Relaxed structures: amorphous Nb0.7Ge0.3O2.35 on 4H-SiC

The learned potential PET-MAD made the insulator by melting and quenching. DFT then relaxed each cell, the stacks only partly.

A periodic stack with two interfaces, and hydrogen caps where the channel is cut (C120Ge9H24Nb20O80Si120), relaxed in r2SCAN:
373
Lattice="9.2284 5.328 0 -9.2284 5.328 0 0 0 51.2697" pbc="T T T"
Si -3.075 5.342 0.001
Si 6.163 5.301 0.036
Si -4.629 7.972 0.026
Si -1.541 7.993 0.036
Si -0.02 10.643 -0.001
Si -4.6 2.663 0.05
Si -0.025 5.336 0.053
Si 3.108 5.338 0.07
C -0.004 1.802 0.512
C 3.032 1.786 0.569
C -1.555 4.429 0.639
C 4.622 4.418 0.645
C -4.634 4.47 0.574
C 1.533 4.471 0.621
C -3.08 7.109 0.646
C 0.014 7.119 0.614
C 1.524 9.744 0.595
C -1.536 9.757 0.647
C 3.087 7.109 0.664
C 6.145 7.077 0.663
Si 0.003 1.785 2.468
Si 3.062 1.776 2.485
Si -1.543 4.433 2.515
Si 1.535 4.441 2.514
Si 4.618 4.436 2.525
Si -4.619 4.45 2.493
Si -3.077 7.104 2.523
Si 0.007 7.111 2.513
Si 3.075 7.106 2.53
Si 6.153 7.097 2.525
Si -1.537 9.763 2.527
Si 1.537 9.758 2.497
C -1.538 0.888 3.142
C 1.538 0.888 3.142
C -6.152 3.552 3.142
C -3.076 3.552 3.142
C 0 3.552 3.142
C 3.076 3.552 3.142
C 6.152 3.552 3.142
C -4.614 6.216 3.142
C -1.538 6.216 3.142
C 1.538 6.216 3.142
C 4.614 6.216 3.142
C 0 8.88 3.142
Si -1.538 0.888 5.036
Si 1.538 0.888 5.036
Si -6.152 3.552 5.036
Si -3.076 3.552 5.036
Si 0 3.552 5.036
Si 3.076 3.552 5.036
Si 6.152 3.552 5.036
Si -4.614 6.216 5.036
Si -1.538 6.216 5.036
Si 1.538 6.216 5.036
Si 4.614 6.216 5.036
Si 0 8.88 5.036
C -3.076 1.776 5.666
C 0 1.776 5.666
C 3.076 1.776 5.666
C -7.69 4.44 5.666
C -4.614 4.44 5.666
C -1.538 4.44 5.666
C 1.538 4.44 5.666
C 4.614 4.44 5.666
C 7.69 4.44 5.666
C -3.076 7.104 5.666
C 0 7.104 5.666
C 3.076 7.104 5.666
Si -3.076 1.776 7.554
Si 0 1.776 7.554
Si 3.076 1.776 7.554
Si -7.69 4.44 7.554
Si -4.614 4.44 7.554
Si -1.538 4.44 7.554
Si 1.538 4.44 7.554
Si 4.614 4.44 7.554
Si 7.69 4.44 7.554
Si -3.076 7.104 7.554
Si 0 7.104 7.554
Si 3.076 7.104 7.554
C 0 0 8.178
C -4.614 2.664 8.178
C -1.538 2.664 8.178
C 1.538 2.664 8.178
C 4.614 2.664 8.178
C -6.152 5.328 8.178
C -3.076 5.328 8.178
C 0 5.328 8.178
C 3.076 5.328 8.178
C 6.152 5.328 8.178
C -1.538 7.992 8.178
C 1.538 7.992 8.178
Si 0 0 10.071
Si -4.614 2.664 10.071
Si -1.538 2.664 10.071
Si 1.538 2.664 10.071
Si 4.614 2.664 10.071
Si -6.152 5.328 10.071
Si -3.076 5.328 10.071
Si 0 5.328 10.071
Si 3.076 5.328 10.071
Si 6.152 5.328 10.071
Si -1.538 7.992 10.071
Si 1.538 7.992 10.071
C -3.076 1.776 10.702
C 0 1.776 10.702
C 3.076 1.776 10.702
C -7.69 4.44 10.702
C -4.614 4.44 10.702
C -1.538 4.44 10.702
C 1.538 4.44 10.702
C 4.614 4.44 10.702
C 7.69 4.44 10.702
C -3.076 7.104 10.702
C 0 7.104 10.702
C 3.076 7.104 10.702
H -3.076 1.776 11.772
H 0 1.776 11.772
H 3.076 1.776 11.772
H -7.69 4.44 11.772
H -4.614 4.44 11.772
H -1.538 4.44 11.772
H 1.538 4.44 11.772
H 4.614 4.44 11.772
H 7.69 4.44 11.772
H -3.076 7.104 11.772
H 0 7.104 11.772
H 3.076 7.104 11.772
H -3.076 1.776 15.632
H 0 1.776 15.632
H 3.076 1.776 15.632
H -7.69 4.44 15.632
H -4.614 4.44 15.632
H -1.538 4.44 15.632
H 1.538 4.44 15.632
H 4.614 4.44 15.632
H 7.69 4.44 15.632
H -3.076 7.104 15.632
H 0 7.104 15.632
H 3.076 7.104 15.632
C -3.076 1.776 16.702
C 0 1.776 16.702
C 3.076 1.776 16.702
C -7.69 4.44 16.702
C -4.614 4.44 16.702
C -1.538 4.44 16.702
C 1.538 4.44 16.702
C 4.614 4.44 16.702
C 7.69 4.44 16.702
C -3.076 7.104 16.702
C 0 7.104 16.702
C 3.076 7.104 16.702
Si 0 0 17.333
Si -4.614 2.664 17.333
Si -1.538 2.664 17.333
Si 1.538 2.664 17.333
Si 4.614 2.664 17.333
Si -6.152 5.328 17.333
Si -3.076 5.328 17.333
Si 0 5.328 17.333
Si 3.076 5.328 17.333
Si 6.152 5.328 17.333
Si -1.538 7.992 17.333
Si 1.538 7.992 17.333
C 0 0 19.227
C -4.614 2.664 19.227
C -1.538 2.664 19.227
C 1.538 2.664 19.227
C 4.614 2.664 19.227
C -6.152 5.328 19.227
C -3.076 5.328 19.227
C 0 5.328 19.227
C 3.076 5.328 19.227
C 6.152 5.328 19.227
C -1.538 7.992 19.227
C 1.538 7.992 19.227
Si -3.076 1.776 19.85
Si 0 1.776 19.85
Si 3.076 1.776 19.85
Si -7.69 4.44 19.85
Si -4.614 4.44 19.85
Si -1.538 4.44 19.85
Si 1.538 4.44 19.85
Si 4.614 4.44 19.85
Si 7.69 4.44 19.85
Si -3.076 7.104 19.85
Si 0 7.104 19.85
Si 3.076 7.104 19.85
C -3.076 1.776 21.738
C 0 1.776 21.738
C 3.076 1.776 21.738
C -7.69 4.44 21.738
C -4.614 4.44 21.738
C -1.538 4.44 21.738
C 1.538 4.44 21.738
C 4.614 4.44 21.738
C 7.69 4.44 21.738
C -3.076 7.104 21.738
C 0 7.104 21.738
C 3.076 7.104 21.738
Si -1.538 0.888 22.369
Si 1.538 0.888 22.369
Si -6.152 3.552 22.369
Si -3.076 3.552 22.369
Si 0 3.552 22.369
Si 3.076 3.552 22.369
Si 6.152 3.552 22.369
Si -4.614 6.216 22.369
Si -1.538 6.216 22.369
Si 1.538 6.216 22.369
Si 4.614 6.216 22.369
Si 0 8.88 22.369
C -1.538 0.888 24.262
C 1.538 0.888 24.262
C -6.152 3.552 24.262
C -3.076 3.552 24.262
C 0 3.552 24.262
C 3.076 3.552 24.262
C 6.152 3.552 24.262
C -4.614 6.216 24.262
C -1.538 6.216 24.262
C 1.538 6.216 24.262
C 4.614 6.216 24.262
C 0 8.88 24.262
Si -3.075 1.776 24.908
Si 0.001 1.773 24.899
Si -4.612 4.443 24.878
Si -1.539 4.44 24.884
Si 1.542 4.437 24.908
Si 4.619 4.437 24.88
Si -6.147 7.103 24.879
Si -3.076 7.101 24.916
Si -0.005 7.098 24.884
Si 3.076 7.104 24.892
Si -1.54 9.763 24.886
Si 1.537 9.766 24.912
C -4.61 4.448 26.742
C -6.135 7.099 26.747
C -3.072 1.779 26.833
C 0.006 1.766 26.799
C -1.534 4.436 26.757
C 1.555 4.428 26.835
C 4.631 4.436 26.751
C -0.012 7.081 26.757
C 3.078 7.102 26.781
C -1.543 9.754 26.764
C 1.534 9.759 26.847
C -3.074 7.096 26.852
Si 1.564 2.623 27.407
Si -4.63 2.693 27.396
Si -1.516 2.68 27.413
Si 4.604 2.678 27.414
Si -6.13 5.335 27.379
Si -3.07 5.293 27.425
Si -0.007 5.309 27.391
Si 3.119 5.331 27.394
Si 6.158 5.312 27.392
Si 9.195 5.319 27.423
Si 1.52 7.947 27.404
Si -1.52 7.987 27.422
O 1.715 2.452 29.032
O -1.414 2.814 29.044
O -4.703 2.896 29.013
O 3.352 5.34 29.022
O -5.982 5.445 29.03
O 1.366 7.744 29.015
O 4.47 2.796 29.064
O -3.076 5.114 29.059
O 6.169 5.182 29.054
O -0.101 5.314 29.051
O 8.97 5.266 29.055
O -1.386 8.048 29.081
Nb 3.048 1.85 30.319
Nb -4.562 4.353 30.309
Nb 0.14 6.988 30.335
Nb 4.538 4.689 30.394
Nb -1.429 9.785 30.374
Nb -1.326 4.063 30.513
O -4.833 6.078 31.101
O 3.361 3.499 31.236
O 6.142 3.956 31.157
O -1.117 5.845 31.204
O -3.033 3.731 31.256
O -0.264 8.611 31.273
O -5.884 3.491 31.39
O 1.581 6.472 31.413
O 1.74 1.369 31.627
O 4.332 6.137 31.607
O -0.324 3.098 31.707
O 8.085 5.821 31.735
Ge 3.03 7.229 32.032
Nb 0.214 1.341 32.69
O -8.326 5.082 33.559
O 2.654 7.577 33.692
O -0.022 2.14 34.445
O -5.586 4.869 34.51
Nb 2.207 9.298 34.453
O 1.59 8.946 36.253
Nb 0.108 1.925 36.354
O -7.383 6.363 36.596
O -1.482 2.77 37.12
O 8.779 5.553 37.092
Ge -8.033 4.898 37.364
O 0.89 3.237 37.601
Ge -0.614 3.502 38.489
O -7.729 4.496 39.03
O -0.92 5.022 39.337
O -0.803 2.677 40.039
O -5.579 3.258 40.468
Nb 1.948 9.485 40.867
Nb -1.232 4.302 41.134
O -3.058 4.684 41.191
O -8.638 5.493 41.607
O 1.173 8.003 41.635
Ge -4.615 4.014 41.745
O -6.001 5.1 42.022
O -0.224 5.624 42.035
O -0.834 2.898 42.493
Nb -0.507 1.077 42.777
O 7.054 5.575 42.938
O -4.046 3.046 43.038
Nb 0.781 6.788 43.223
O 2.465 2.749 43.65
O 2.266 5.838 43.632
O 0.74 8.615 44.099
O 0.155 0.723 44.496
O 4.634 4.304 44.498
Ge 6.145 5.156 44.486
Nb 2.671 4.064 44.7
O -0.325 6.454 44.699
O -2.146 4.431 44.764
Nb -3.763 3.271 44.984
O 5.772 6.704 45.138
O 0.836 4.267 45.159
O -1.778 9.555 45.186
O -5.29 3.954 45.285
Nb 0.136 9.684 45.446
Nb -0.799 4.977 45.892
O 1.676 9.485 46.558
O 2.795 3.469 46.882
O -3.091 3.514 46.998
O -4.551 6.486 47.11
O -1.433 6.275 47.215
O -0.25 3.782 47.351
O 1.176 1.28 47.538
O 5.999 3.651 47.47
O 7.047 6.213 47.469
O -0.471 9.463 47.47
O 4.166 6.901 47.567
O 1.614 5.703 47.668
Nb 4.431 2.694 47.794
Ge 1.363 3.943 47.987
Nb -7.896 5.055 48.246
Nb -3.26 2.228 48.251
Ge 7.239 4.651 48.263
Ge 2.79 6.655 48.601
Ge -1.525 6.231 48.92
O 1.612 3.039 49.503
O 1.784 7.869 49.534
O -1.895 2.672 49.613
O -6.462 5.311 49.568
O -2.939 5.453 49.625
O -1.555 7.9 49.623
O -0.127 10.502 49.637
O 6.248 5.242 49.664
O -0.141 5.42 49.677
O 3.225 5.361 49.715
O -4.674 7.891 49.669
O 4.64 7.957 49.712
Si -1.607 2.662 51.219
Si 1.533 2.75 51.15
Si -6.207 5.331 51.194
Si 1.586 7.961 51.22

A periodic stack with two interfaces, and hydrogen caps where the channel is cut (C120Ge9H24Nb20O80Si120), relaxed in r2SCAN:
373
Lattice="9.2284 5.328 0 -9.2284 5.328 0 0 0 48.5284" pbc="T T T"
Si -1.532 2.699 0.007
Si 1.539 2.671 0.005
Si -3.085 5.333 0.032
Si -0.021 5.33 0.005
Si -4.604 7.994 0.012
Si 1.527 7.961 0.028
Si 9.206 5.336 0.052
Si -1.528 7.998 0.071
C -4.645 4.439 0.541
C -3.063 1.789 0.612
C -0.004 1.786 0.635
C 3.08 1.791 0.62
C 1.527 4.447 0.602
C 4.593 4.449 0.587
C -1.551 4.457 0.646
C 7.674 4.452 0.618
C 3.079 7.106 0.632
C 1.521 9.76 0.608
C -3.078 7.109 0.673
C -0.009 7.096 0.656
Si -3.073 1.777 2.5
Si -0.002 1.778 2.519
Si 3.078 1.779 2.51
Si -4.623 4.437 2.483
Si -1.539 4.444 2.523
Si 1.538 4.441 2.503
Si 4.606 4.443 2.495
Si 7.686 4.445 2.518
Si -3.077 7.103 2.535
Si -0.001 7.098 2.529
Si 3.08 7.102 2.507
Si 1.538 9.765 2.509
C -1.538 0.888 3.142
C 1.538 0.888 3.142
C -6.152 3.552 3.142
C -3.076 3.552 3.142
C 0 3.552 3.142
C 3.076 3.552 3.142
C 6.152 3.552 3.142
C -4.614 6.216 3.142
C -1.538 6.216 3.142
C 1.538 6.216 3.142
C 4.614 6.216 3.142
C 0 8.88 3.142
Si -1.538 0.888 5.036
Si 1.538 0.888 5.036
Si -6.152 3.552 5.036
Si -3.076 3.552 5.036
Si 0 3.552 5.036
Si 3.076 3.552 5.036
Si 6.152 3.552 5.036
Si -4.614 6.216 5.036
Si -1.538 6.216 5.036
Si 1.538 6.216 5.036
Si 4.614 6.216 5.036
Si 0 8.88 5.036
C -3.076 1.776 5.666
C 0 1.776 5.666
C 3.076 1.776 5.666
C -7.69 4.44 5.666
C -4.614 4.44 5.666
C -1.538 4.44 5.666
C 1.538 4.44 5.666
C 4.614 4.44 5.666
C 7.69 4.44 5.666
C -3.076 7.104 5.666
C 0 7.104 5.666
C 3.076 7.104 5.666
Si -3.076 1.776 7.554
Si 0 1.776 7.554
Si 3.076 1.776 7.554
Si -7.69 4.44 7.554
Si -4.614 4.44 7.554
Si -1.538 4.44 7.554
Si 1.538 4.44 7.554
Si 4.614 4.44 7.554
Si 7.69 4.44 7.554
Si -3.076 7.104 7.554
Si 0 7.104 7.554
Si 3.076 7.104 7.554
C 0 0 8.178
C -4.614 2.664 8.178
C -1.538 2.664 8.178
C 1.538 2.664 8.178
C 4.614 2.664 8.178
C -6.152 5.328 8.178
C -3.076 5.328 8.178
C 0 5.328 8.178
C 3.076 5.328 8.178
C 6.152 5.328 8.178
C -1.538 7.992 8.178
C 1.538 7.992 8.178
Si 0 0 10.071
Si -4.614 2.664 10.071
Si -1.538 2.664 10.071
Si 1.538 2.664 10.071
Si 4.614 2.664 10.071
Si -6.152 5.328 10.071
Si -3.076 5.328 10.071
Si 0 5.328 10.071
Si 3.076 5.328 10.071
Si 6.152 5.328 10.071
Si -1.538 7.992 10.071
Si 1.538 7.992 10.071
C -3.076 1.776 10.702
C 0 1.776 10.702
C 3.076 1.776 10.702
C -7.69 4.44 10.702
C -4.614 4.44 10.702
C -1.538 4.44 10.702
C 1.538 4.44 10.702
C 4.614 4.44 10.702
C 7.69 4.44 10.702
C -3.076 7.104 10.702
C 0 7.104 10.702
C 3.076 7.104 10.702
H -3.076 1.776 11.772
H 0 1.776 11.772
H 3.076 1.776 11.772
H -7.69 4.44 11.772
H -4.614 4.44 11.772
H -1.538 4.44 11.772
H 1.538 4.44 11.772
H 4.614 4.44 11.772
H 7.69 4.44 11.772
H -3.076 7.104 11.772
H 0 7.104 11.772
H 3.076 7.104 11.772
H -3.076 1.776 15.632
H 0 1.776 15.632
H 3.076 1.776 15.632
H -7.69 4.44 15.632
H -4.614 4.44 15.632
H -1.538 4.44 15.632
H 1.538 4.44 15.632
H 4.614 4.44 15.632
H 7.69 4.44 15.632
H -3.076 7.104 15.632
H 0 7.104 15.632
H 3.076 7.104 15.632
C -3.076 1.776 16.702
C 0 1.776 16.702
C 3.076 1.776 16.702
C -7.69 4.44 16.702
C -4.614 4.44 16.702
C -1.538 4.44 16.702
C 1.538 4.44 16.702
C 4.614 4.44 16.702
C 7.69 4.44 16.702
C -3.076 7.104 16.702
C 0 7.104 16.702
C 3.076 7.104 16.702
Si 0 0 17.333
Si -4.614 2.664 17.333
Si -1.538 2.664 17.333
Si 1.538 2.664 17.333
Si 4.614 2.664 17.333
Si -6.152 5.328 17.333
Si -3.076 5.328 17.333
Si 0 5.328 17.333
Si 3.076 5.328 17.333
Si 6.152 5.328 17.333
Si -1.538 7.992 17.333
Si 1.538 7.992 17.333
C 0 0 19.227
C -4.614 2.664 19.227
C -1.538 2.664 19.227
C 1.538 2.664 19.227
C 4.614 2.664 19.227
C -6.152 5.328 19.227
C -3.076 5.328 19.227
C 0 5.328 19.227
C 3.076 5.328 19.227
C 6.152 5.328 19.227
C -1.538 7.992 19.227
C 1.538 7.992 19.227
Si -3.076 1.776 19.85
Si 0 1.776 19.85
Si 3.076 1.776 19.85
Si -7.69 4.44 19.85
Si -4.614 4.44 19.85
Si -1.538 4.44 19.85
Si 1.538 4.44 19.85
Si 4.614 4.44 19.85
Si 7.69 4.44 19.85
Si -3.076 7.104 19.85
Si 0 7.104 19.85
Si 3.076 7.104 19.85
C -3.076 1.776 21.738
C 0 1.776 21.738
C 3.076 1.776 21.738
C -7.69 4.44 21.738
C -4.614 4.44 21.738
C -1.538 4.44 21.738
C 1.538 4.44 21.738
C 4.614 4.44 21.738
C 7.69 4.44 21.738
C -3.076 7.104 21.738
C 0 7.104 21.738
C 3.076 7.104 21.738
Si -1.538 0.888 22.369
Si 1.538 0.888 22.369
Si -6.152 3.552 22.369
Si -3.076 3.552 22.369
Si 0 3.552 22.369
Si 3.076 3.552 22.369
Si 6.152 3.552 22.369
Si -4.614 6.216 22.369
Si -1.538 6.216 22.369
Si 1.538 6.216 22.369
Si 4.614 6.216 22.369
Si 0 8.88 22.369
C -1.538 0.888 24.262
C 1.538 0.888 24.262
C -6.152 3.552 24.262
C -3.076 3.552 24.262
C 0 3.552 24.262
C 3.076 3.552 24.262
C 6.152 3.552 24.262
C -4.614 6.216 24.262
C -1.538 6.216 24.262
C 1.538 6.216 24.262
C 4.614 6.216 24.262
C 0 8.88 24.262
Si -3.074 1.786 24.913
Si 0.001 1.77 24.928
Si -7.69 4.441 24.888
Si -4.611 4.425 24.919
Si -1.536 4.437 24.884
Si 1.535 4.435 24.876
Si 4.62 4.438 24.878
Si -6.149 7.104 24.87
Si -3.077 7.095 24.911
Si 0.001 7.102 24.878
Si 3.078 7.109 24.884
Si -1.535 9.767 24.886
C -1.522 4.432 26.732
C -6.133 7.104 26.726
C 0.01 7.099 26.746
C -3.062 1.792 26.829
C -7.673 4.435 26.768
C 1.538 4.43 26.753
C 4.632 4.446 26.76
C -3.08 7.073 26.838
C 3.081 7.105 26.787
C -1.531 9.754 26.766
C 0.013 1.751 26.883
C -4.612 4.4 26.855
Si 3.067 5.329 27.305
Si 1.581 2.658 27.394
Si -6.142 5.347 27.364
Si -0.003 5.324 27.37
Si 6.185 5.331 27.365
Si -4.613 7.991 27.393
Si -1.534 7.969 27.378
Si 1.54 7.983 27.374
Si 0.012 10.599 27.447
Si -1.514 2.705 27.487
Si -3.042 5.266 27.459
Si 4.609 7.939 27.494
O 1.837 2.737 29.028
O 4.49 2.789 29.037
O -0.05 5.314 28.996
O 3.075 5.343 28.968
O 6.278 5.377 29.015
O -6.114 5.508 28.991
O -1.428 7.999 29.013
O 1.482 8.008 29.026
O -1.482 2.897 29.108
O -2.928 5.053 29.06
O 0.045 10.338 29.089
O 4.525 7.663 29.211
Ge 3.195 3.797 29.776
Ge 0.014 8.682 29.76
Ge -1.36 4.574 29.945
Ge 5.24 6.128 30.166
Nb -6.609 6.281 30.657
O 4.533 4.683 30.963
O -1.862 5.847 31.132
O 0.82 1.122 31.212
Nb 3.791 8.41 31.235
O 2.756 3.007 31.277
O -0.413 3.841 31.331
O -6.731 4.476 31.257
O 5.649 7.252 31.423
O -0.087 8.259 31.436
O 2.861 7.046 31.623
O -5.053 6.447 31.744
Ge -0.017 2.361 32.078
Ge -1.271 7.116 32.113
Nb 4.675 2.959 32.241
O -2.681 8.105 32.429
O -1.446 1.728 32.881
O -4.551 3.63 32.854
Nb -2.948 2.766 33.44
O 1.004 2.607 33.511
O -0.684 6.519 33.672
O 4.147 3.274 33.821
O -2.03 4.216 34.103
O 5.761 7.114 34.908
Nb -0.628 5.306 35.117
Nb 0.875 2.242 35.341
O 1.284 5.347 35.423
O 7.153 4.793 35.79
O 0.345 8.356 35.799
O 0.492 0.564 35.929
O -0.422 3.384 35.901
O 4.178 5.196 35.908
O 2.465 2.87 36.094
Ge 5.793 5.803 36.105
Ge 2.614 4.618 36.33
O -1.487 5.996 36.543
Nb -0.399 9.578 36.719
O 6.027 6.435 37.705
O -1.543 8.404 37.847
O 2.306 4.735 38.023
O 0.762 9.879 38.378
Nb -1.627 6.683 38.537
O -4.647 3.163 38.665
O -3.194 5.618 38.905
O -0.09 5.843 38.94
Nb 5.436 6.769 39.495
Nb 1.861 5.685 39.612
O 1.609 7.646 39.79
Nb -4.238 4.424 39.933
O 3.823 6.067 39.919
Nb 1.446 9.428 40.051
O -6.045 4.992 40.151
O 6.648 5.464 40.246
O -1.839 7.595 40.298
O -3.351 2.842 40.699
O 1.561 4.695 40.961
O -0.108 9.775 41.046
Nb -2 9.229 41.173
O 5.244 3.606 41.604
O -3.525 5.122 41.805
O 2.26 8.742 42.093
O -1.976 8.974 43.035
Nb 5.359 3.198 43.404
O -4.864 6.869 43.423
Nb -3.681 5.291 43.595
Nb 2.379 8.706 43.842
O -4.97 4.115 44.112
O -1.991 4.441 44.372
O -7.551 5.077 44.39
O 0.874 7.64 44.401
O 4.721 4.525 44.47
O 6.155 7.016 44.49
O -2.792 7.023 44.584
O 0.875 4.82 44.669
O 3.203 6.96 44.674
O 0.128 2.147 44.755
Nb -0.59 3.769 45.396
Nb 5.001 6.328 45.538
Nb 1.543 6.322 45.621
Nb 1.245 0.914 45.822
Ge -2.958 7.124 46.303
O 2.961 5.453 46.829
O -0.003 0.087 46.901
O 1.491 2.585 46.888
O -1.424 2.913 46.91
O 0.011 5.313 46.866
O 6.074 5.394 46.878
O -6.479 5.528 46.865
O -3.03 5.474 46.908
O 1.455 7.762 46.943
O 4.683 7.783 46.859
O -4.435 7.891 46.888
O -1.579 7.957 46.951
Si 3.051 5.349 48.481
Si 6.135 5.344 48.501
Si -6.198 5.359 48.485
Si 4.616 7.963 48.47
